Relaxed point defects in EuF2 (Fm-3m)

Each is one defect in a periodic cell, named by the atoms that it adds and removes. Nearby atoms may have rearranged, and its site needn't be the most stable one. Unless it was free, the lattice is the bulk crystal's, which may come from another functional.

One interstitial He atom (Eu16F32He, net moment 112 μB), relaxed in r2SCAN with the lattice free:
49
Lattice="-5.8123 5.8123 5.8123 -5.8123 -5.8123 5.8123 5.8123 -5.8123 5.8123" pbc="T T T"
F -1.45 -1.43 4.331
Eu -2.903 -2.872 5.784
F -4.363 -4.332 7.244
F -1.442 -4.332 7.244
F 1.459 -4.339 7.237
F -4.356 -1.43 7.237
F -1.45 -1.43 7.237
F -4.356 1.47 7.237
Eu -2.903 -5.792 8.704
Eu 2.91 -5.792 8.69
Eu -5.809 -2.886 8.69
Eu 0.003 -2.886 8.69
Eu -2.903 0.02 8.69
Eu -5.809 2.926 8.69
F -4.356 -7.245 10.146
F -1.45 -7.245 10.146
F 1.457 -7.242 10.143
F -7.262 -4.342 10.143
F -4.356 -4.339 10.146
F -1.45 -4.339 10.146
F 1.457 -4.342 10.143
F -7.255 -1.44 10.136
F -4.353 -1.433 10.143
F -1.453 -1.433 10.143
F -7.255 1.48 10.136
F -4.353 1.473 10.143
Eu -2.903 -8.698 11.596
Eu -5.809 -5.792 11.596
Eu 0.003 -5.792 11.596
Eu -8.715 -2.9 11.596
Eu -2.903 -2.886 11.596
He -8.715 0.02 11.596
Eu -5.794 0.02 11.596
F -1.453 -10.151 13.049
F -4.356 -7.245 13.046
F -1.45 -7.245 13.046
F -7.262 -4.342 13.049
F -4.356 -4.339 13.046
F -1.45 -4.339 13.046
F -4.353 -1.433 13.049
F -1.453 -1.433 13.049
F -10.175 -1.44 13.056
F -7.255 -1.44 13.056
Eu -2.903 -5.792 14.488
Eu -5.809 -2.886 14.502
F -4.363 -7.252 15.948
F -4.363 -4.332 15.948
F -7.265 -4.339 15.955
Eu -5.823 -5.792 17.408
